Relaxed point defects in Al3Sb2Te2Li3Br2 (P-4m2)

Each is one defect in a periodic cell, named by the atoms that it adds and removes. Nearby atoms may have rearranged, and its site needn't be the most stable one. Unless it was free, the lattice is the bulk crystal's, which may come from another functional.

One Br vacancy (Al30Br19Li30Sb20Te20, charge +1), relaxed in r2SCAN+rVV10:
119
Lattice="12.8967 4.2989 0 4.2989 -12.8967 0 4.2989 -4.2989 -18.0517" pbc="T T T"
Al 8.593 -12.888 -18.043
Al 12.896 -12.899 -18.036
Al 17.195 -12.896 -18.041
Al 8.599 -8.609 -18.043
Al 12.895 -8.591 -18.042
Al 17.183 -8.597 -18.042
Al 8.599 -4.298 -18.045
Al 12.892 -4.305 -18.044
Al 17.187 -4.29 -18.041
Al 17.195 -0.012 -18.049
Sb 12.904 -15.051 -16.475
Sb 8.597 -15.05 -16.492
Sb 8.598 -10.751 -16.463
Sb 12.908 -10.742 -16.485
Sb 17.187 -10.745 -16.48
Sb 8.61 -6.454 -16.49
Sb 12.897 -6.448 -16.475
Sb 17.18 -6.442 -16.486
Sb 12.885 -2.154 -16.488
Sb 17.193 -2.145 -16.466
Al 19.346 -10.746 -14.954
Al 10.743 -15.051 -14.95
Al 6.429 -10.739 -14.941
Al 10.766 -10.735 -14.931
Al 15.045 -10.742 -14.917
Al 6.466 -6.46 -14.943
Al 10.75 -6.449 -14.921
Al 15.042 -6.447 -14.918
Al 10.75 -2.156 -14.918
Al 15.026 -2.164 -14.934
Te 10.801 -12.908 -13.383
Te 15.044 -12.899 -13.378
Te 6.448 -8.599 -13.372
Te 10.746 -8.602 -13.37
Te 15.022 -8.595 -13.369
Te 19.279 -8.604 -13.383
Te 6.516 -4.299 -13.382
Te 10.771 -4.303 -13.37
Te 15.048 -4.294 -13.369
Te 14.99 0.009 -13.387
Li 8.594 -12.297 -12.062
Li 4.301 -4.904 -12.064
Li 12.928 -12.873 -11.686
Li 12.884 -8.592 -11.674
Li 17.147 -8.585 -11.689
Li 8.599 -8.536 -11.696
Li 17.196 -4.364 -11.696
Li 8.648 -4.313 -11.687
Li 12.91 -4.307 -11.674
Li 12.865 -0.025 -11.688
Br 17.106 -10.756 -10.377
Br 8.687 -2.142 -10.376
Br 12.878 -10.747 -10.343
Br 8.592 -10.64 -10.282
Br 4.303 -6.559 -10.282
Br 17.184 -6.471 -10.333
Br 8.607 -6.429 -10.333
Br 12.895 -6.449 -10.337
Br 12.914 -2.152 -10.344
Li 14.991 -10.755 -8.986
Li 6.413 -10.714 -8.993
Li 10.767 -10.702 -8.984
Li 6.482 -6.484 -8.992
Li 15.036 -6.465 -8.996
Li 10.755 -6.433 -8.995
Li 15.024 -2.197 -8.984
Li 10.802 -2.142 -8.985
Li 18.802 -10.745 -8.629
Li 6.987 -2.154 -8.634
Br 6.462 -12.873 -7.663
Br 10.731 -12.877 -7.67
Br 10.76 -8.574 -7.652
Br 15.066 -8.61 -7.658
Br 6.433 -4.323 -7.665
Br 10.726 -4.287 -7.659
Br 15.032 -4.324 -7.651
Br 10.75 0 -7.653
Br 15.064 -0.02 -7.671
Br 6.447 -8.599 -7.637
Li 8.595 -12.891 -6.287
Li 4.286 -8.601 -6.326
Li 8.609 -8.593 -6.328
Li 12.913 -8.58 -6.332
Li 17.185 -8.563 -6.278
Li 4.301 -4.304 -6.285
Li 8.605 -4.331 -6.281
Li 12.879 -4.314 -6.331
Li 8.611 0.045 -6.29
Li 12.887 -0.043 -6.286
Te 8.593 -2.144 -4.671
Te 12.906 2.148 -4.666
Te 8.604 -10.733 -4.647
Te 12.898 -10.719 -4.646
Te 4.299 -6.458 -4.642
Te 8.599 -6.462 -4.642
Te 12.898 -6.446 -4.644
Te 17.199 -6.43 -4.637
Te 12.903 -2.174 -4.643
Te 4.3 -2.148 -4.642
Al 6.454 -10.745 -3.099
Al 10.751 -10.742 -3.099
Al 6.451 -6.451 -3.097
Al 10.75 -6.449 -3.099
Al 15.043 -6.445 -3.098
Al 2.148 -2.155 -3.098
Al 15.049 -2.151 -3.094
Al 6.453 -2.149 -3.102
Al 10.748 -2.147 -3.109
Al 10.749 2.151 -3.106
Sb 15.045 -8.598 -1.551
Sb 6.449 -4.299 -1.55
Sb 10.738 -4.293 -1.555
Sb 2.15 -0.002 -1.551
Sb 6.448 0.001 -1.553
Sb 10.743 0.002 -1.556
Sb 6.447 -8.598 -1.543
Sb 10.745 -8.596 -1.543
Sb 2.143 -4.3 -1.542
Sb 15.038 -4.297 -1.541

One Br vacancy (Al30Br19Li30Sb20Te20, atomic moments summing to 0.2 μB), relaxed in r2SCAN+rVV10:
119
Lattice="12.8967 4.2989 0 4.2989 -12.8967 0 4.2989 -4.2989 -18.0517" pbc="T T T"
Sb 8.598 -15.047 -16.511
Sb 12.893 -15.048 -16.508
Sb 8.598 -10.752 -16.508
Sb 12.894 -10.754 -16.507
Sb 17.202 -10.747 -16.51
Sb 17.202 -6.452 -16.507
Sb 8.594 -6.448 -16.505
Sb 12.897 -6.449 -16.512
Sb 12.902 -2.145 -16.508
Sb 17.196 -2.149 -16.507
Al 15.049 -10.747 -14.965
Al 19.347 -10.745 -14.95
Al 10.747 -6.456 -14.962
Al 15.047 -6.445 -14.963
Al 10.748 -2.154 -14.965
Al 10.745 -15.051 -14.95
Al 6.452 -10.754 -14.947
Al 10.743 -10.759 -14.95
Al 6.445 -6.448 -14.946
Al 15.051 -2.142 -14.948
Te 6.465 -12.906 -13.379
Te 10.728 -12.912 -13.381
Te 15.046 -12.9 -13.413
Te 6.448 -8.603 -13.395
Te 10.745 -8.604 -13.403
Te 15.047 -8.597 -13.411
Te 6.431 -4.294 -13.381
Te 10.746 -4.306 -13.409
Te 15.047 -4.299 -13.403
Te 15.065 0.012 -13.382
Li 12.898 -12.898 -11.725
Li 8.599 -8.622 -11.711
Li 12.898 -8.598 -11.722
Li 17.193 -8.59 -11.721
Li 8.599 -4.31 -11.721
Li 12.895 -4.301 -11.721
Li 17.194 -4.278 -11.711
Li 12.895 -0.002 -11.726
Li 8.596 -13.004 -11.649
Li 4.301 -4.194 -11.649
Br 8.598 -10.789 -10.391
Br 12.898 -10.75 -10.386
Br 17.196 -10.746 -10.395
Br 8.599 -6.461 -10.385
Br 4.299 -6.409 -10.391
Br 12.897 -6.45 -10.382
Br 17.195 -6.439 -10.385
Br 8.598 -2.154 -10.395
Br 12.896 -2.15 -10.386
Li 6.507 -15.051 -9.153
Li 6.391 -2.149 -9.152
Li 6.45 -10.756 -9.051
Li 10.746 -10.759 -9.052
Li 15.049 -10.747 -9.051
Li 6.447 -6.443 -9.051
Li 10.745 -2.151 -9.051
Li 15.047 -2.141 -9.052
Li 10.747 -6.454 -9.045
Li 15.046 -6.445 -9.045
Br 6.462 -12.931 -7.751
Br 10.736 -12.93 -7.747
Br 6.449 -8.599 -7.719
Br 10.747 -8.608 -7.713
Br 15.051 -8.598 -7.712
Br 6.437 -4.268 -7.75
Br 10.743 -4.3 -7.712
Br 15.046 -4.291 -7.713
Br 10.747 -0.001 -7.714
Br 15.058 0.03 -7.747
Li 8.598 -12.907 -6.385
Li 4.3 -8.596 -6.375
Li 8.597 -8.6 -6.374
Li 12.899 -8.601 -6.375
Li 17.212 -8.605 -6.388
Li 4.3 -4.292 -6.385
Li 8.583 -4.293 -6.386
Li 12.895 -4.298 -6.375
Li 8.586 -0.009 -6.388
Li 12.908 0.005 -6.389
Te 8.598 -10.753 -4.692
Te 12.895 -10.755 -4.692
Te 17.199 -6.453 -4.695
Te 4.301 -6.443 -4.691
Te 8.598 -6.445 -4.691
Te 12.896 -6.45 -4.69
Te 4.299 -2.151 -4.684
Te 8.598 -2.151 -4.685
Te 12.898 -2.144 -4.692
Te 12.898 2.148 -4.689
Al 6.449 -10.75 -3.136
Al 10.747 -10.749 -3.134
Al 6.449 -6.446 -3.134
Al 10.748 -6.448 -3.133
Al 15.047 -6.45 -3.138
Al 2.149 -2.15 -3.132
Al 6.449 -2.15 -3.13
Al 10.749 -2.15 -3.132
Al 15.047 -2.147 -3.136
Al 10.747 2.146 -3.136
Sb 6.448 -8.598 -1.585
Sb 10.745 -8.598 -1.58
Sb 15.046 -8.598 -1.584
Sb 2.15 -4.299 -1.578
Sb 6.447 -4.299 -1.576
Sb 10.746 -4.3 -1.577
Sb 15.048 -4.298 -1.585
Sb 2.15 0 -1.579
Sb 6.448 0.002 -1.575
Sb 10.748 0 -1.577
Al 4.299 -8.598 -0.022
Al 8.595 -8.601 -0.02
Al 12.898 -8.597 -0.021
Al 17.195 -8.6 -0.02
Al 4.297 -4.301 -0.014
Al 8.596 -4.302 -0.016
Al 12.9 -4.299 -0.021
Al 4.298 -0.003 -0.016
Al 8.599 0.002 -0.016
Al 12.899 -0.001 -0.015
